Relaxed structures: Cu3AsS4

In Cu3AsS4, one S atom in 16 was replaced by C, O or Sn. All runs used one cell of 32 atoms, in which the atoms and the lattice relaxed.

C substituting for S in Cu3AsS4 (I-42m), 1 in 16, relaxed in r2SCAN:
32
Lattice="5.2131 -5.2131 -0.0128 -5.2073 -5.2073 0 0.0098 5.1975 -10.3861" pbc="T T T"
As 2.622 -2.622 -10.385
S -1.294 -3.913 -9.096
S -3.871 -1.336 -9.078
S 1.301 -1.301 -9.097
S -1.295 1.295 -9.031
Cu 0.018 -2.621 -7.785
Cu 2.621 -0.018 -7.785
Cu -2.595 -0.042 -7.731
Cu 0.042 2.596 -7.731
S 1.288 -3.944 -6.47
S 3.944 -1.288 -6.47
S -1.282 -1.35 -6.435
S 1.35 1.282 -6.435
Cu 2.583 -2.583 -5.182
As 0.002 -0.002 -5.168
As -0.106 -5.102 -5.066
Cu -2.389 -2.818 -4.926
C -1.185 -4.022 -3.995
S 1.307 -6.515 -3.939
S 3.923 -3.923 -3.871
S 1.275 -1.275 -3.831
Cu -2.42 -4.939 -2.854
Cu -0.268 -2.787 -2.854
Cu 0.014 -7.779 -2.588
Cu 2.572 -5.221 -2.588
S -1.352 -6.436 -1.412
S 1.228 -3.856 -1.412
S -3.866 -3.9 -1.328
S -1.307 -1.342 -1.328
As 2.593 -2.593 -0.069
Cu -0.013 -5.195 -0.04
Cu 0.008 -0.008 -0.014

C substituting for S in Cu3AsS4 (I-42m), 1 in 16, relaxed in PBEsol:
32
Lattice="5.1747 -5.1747 -0.008 -5.1754 -5.1754 0 0.0083 5.1671 -10.3089" pbc="T T T"
As 2.596 -2.596 -10.301
S -1.26 -3.916 -9.003
S -3.86 -1.315 -9.002
S 1.261 -1.261 -9.003
S -1.27 1.27 -8.943
Cu 0.014 -2.601 -7.719
Cu -2.58 -0.044 -7.675
Cu 2.601 -0.014 -7.719
Cu 0.044 2.58 -7.675
S 1.292 -3.902 -6.426
S -1.306 -1.368 -6.4
S 3.902 -1.292 -6.426
S 1.368 1.306 -6.4
Cu 2.563 -2.563 -5.134
As -0.004 0.004 -5.137
As -0.111 -5.065 -5.012
Cu -2.38 -2.796 -4.904
S 1.315 -6.49 -3.893
C -1.195 -3.98 -3.938
S 3.87 -3.87 -3.816
S 1.278 -1.278 -3.79
Cu -2.435 -4.921 -2.834
Cu -0.255 -2.741 -2.834
Cu 0.003 -7.722 -2.562
Cu 2.547 -5.179 -2.562
S -1.338 -6.359 -1.421
S 1.183 -3.838 -1.421
S -3.86 -3.895 -1.34
S -1.281 -1.316 -1.34
As 2.587 -2.587 -0.071
Cu -0.018 -5.158 -0.039
Cu 0.016 -0.016 -0.022

O substituting for S in Cu3AsS4 (I-42m), 1 in 16, relaxed in r2SCAN:
32
Lattice="5.2895 -5.2895 0.0266 -5.2257 -5.2257 0 -0.0583 5.284 -10.3722" pbc="T T T"
As -2.665 2.665 -10.369
Cu -0.048 0.048 -10.316
S -1.325 -3.901 -9.113
S -3.966 -1.26 -9.064
S 1.313 -1.313 -9.045
S -1.384 1.384 -9.007
Cu 0 -2.649 -7.78
Cu 2.649 0 -7.78
Cu -2.691 0.048 -7.702
Cu -0.048 2.691 -7.702
S -1.297 -1.29 -6.5
S 1.29 1.297 -6.5
S 1.247 -3.934 -6.397
S 3.934 -1.247 -6.397
Cu -2.951 -2.275 -5.436
As -0.029 0.029 -5.157
Cu 2.617 -2.617 -5.139
As -0.058 -5.168 -5.003
O -0.988 -4.237 -3.902
S 1.278 -6.504 -3.781
S 3.957 -3.957 -3.839
S 1.275 -1.275 -3.845
Cu -2.48 -5.234 -2.692
Cu 0.008 -2.746 -2.692
Cu 0.062 -7.937 -2.503
Cu 2.711 -5.287 -2.503
S -3.808 -3.944 -1.365
S -1.281 -1.418 -1.365
S -1.27 -6.567 -1.296
S 1.341 -3.956 -1.296
Cu 0.013 -0.013 -0.07
As 2.619 -2.619 -0.001

O substituting for S in Cu3AsS4 (I-42m), 1 in 16, relaxed in PBEsol:
32
Lattice="5.2573 -5.2573 0.0304 -5.1903 -5.1903 0 -0.0636 5.254 -10.3053" pbc="T T T"
As -2.657 2.657 -10.3
Cu -0.057 0.057 -10.243
S -1.29 -3.901 -9.04
S 1.273 -1.273 -8.969
S -3.969 -1.222 -8.989
S -1.361 1.361 -8.926
Cu 0.004 -2.633 -7.731
Cu 2.633 -0.004 -7.731
Cu -2.676 0.05 -7.649
Cu -0.05 2.676 -7.649
S -1.305 -1.298 -6.481
S 1.298 1.305 -6.481
S 1.26 -3.886 -6.371
S 3.886 -1.26 -6.371
Cu -2.959 -2.231 -5.416
Cu 2.596 -2.596 -5.101
As -0.031 0.031 -5.125
As -0.067 -5.123 -4.956
O -1.007 -4.183 -3.835
S 3.908 -3.908 -3.797
S 1.284 -1.284 -3.799
S 1.285 -6.475 -3.733
Cu -2.449 -5.202 -2.677
Cu 0.011 -2.741 -2.677
Cu 0.065 -7.891 -2.481
Cu 2.701 -5.256 -2.481
S -3.793 -3.942 -1.375
S -1.248 -1.397 -1.375
S -1.236 -6.506 -1.298
S 1.316 -3.954 -1.298
Cu 0.018 -0.018 -0.078
As 2.604 -2.604 0.005

Sn substituting for S in Cu3AsS4 (I-42m), 1 in 16, relaxed in r2SCAN:
32
Lattice="5.3287 -5.3287 -0.0453 -5.2644 -5.2644 0 0.0126 5.2518 -10.5949" pbc="T T T"
Cu -5.228 -0.036 -10.524
As -2.599 2.599 -10.546
S -3.837 -1.427 -9.328
S 1.394 -1.394 -9.333
S -1.2 -4.064 -9.171
S -1.255 1.255 -9.246
Cu 0.184 -2.759 -7.975
Cu 2.759 -0.183 -7.975
Cu -2.541 -0.137 -7.973
Cu 0.137 2.541 -7.973
S 1.478 -4.132 -6.699
S 4.132 -1.478 -6.699
S -1.166 -1.435 -6.712
S 1.435 1.166 -6.712
Cu -2.798 -2.467 -5.595
As 0.047 -5.311 -5.39
Cu 2.756 -2.756 -5.358
As -0.02 0.02 -5.317
S 1.369 -6.634 -4.099
S 1.37 -1.37 -4.083
S 4.011 -4.011 -3.932
Sn -1.511 -3.753 -3.711
Cu 0.002 -7.851 -2.71
Cu 2.587 -5.266 -2.71
Cu -2.991 -5.442 -2.437
Cu 0.178 -2.273 -2.437
S -1.314 -6.5 -1.45
S 1.236 -3.951 -1.45
S -4.077 -3.85 -1.284
S -1.414 -1.187 -1.284
Cu 0.026 -5.29 -0.045
As 2.753 -2.753 -0.036

Sn substituting for S in Cu3AsS4 (I-42m), 1 in 16, relaxed in PBEsol:
32
Lattice="5.2912 -5.2912 -0.0437 -5.232 -5.232 0 0.0137 5.2183 -10.5001" pbc="T T T"
Cu -5.171 -0.061 -10.47
Cu 0.033 -0.033 -10.513
As -2.565 2.565 -10.443
S -3.827 -1.405 -9.234
S 1.37 -1.37 -9.237
S -1.166 -4.066 -9.117
S -1.211 1.211 -9.1
Cu 0.189 -2.757 -7.925
Cu -2.521 -0.16 -7.882
Cu 2.757 -0.189 -7.925
Cu 0.16 2.521 -7.882
S 1.482 -4.096 -6.657
S -1.162 -1.476 -6.665
S 4.096 -1.482 -6.657
S 1.476 1.162 -6.665
Cu -2.793 -2.439 -5.543
As 0.024 -5.256 -5.339
Cu 2.734 -2.734 -5.324
As -0.029 0.029 -5.278
S 1.358 -6.59 -4.05
S 1.375 -1.375 -4.06
S 3.946 -3.946 -3.872
Sn -1.537 -3.695 -3.627
Cu -0.012 -7.778 -2.692
Cu 2.546 -5.22 -2.692
Cu -3.011 -5.433 -2.391
Cu 0.201 -2.221 -2.391
S -1.294 -6.43 -1.432
S 1.198 -3.938 -1.432
S -4.078 -3.821 -1.305
S -1.411 -1.154 -1.305
As 2.733 -2.733 -0.052
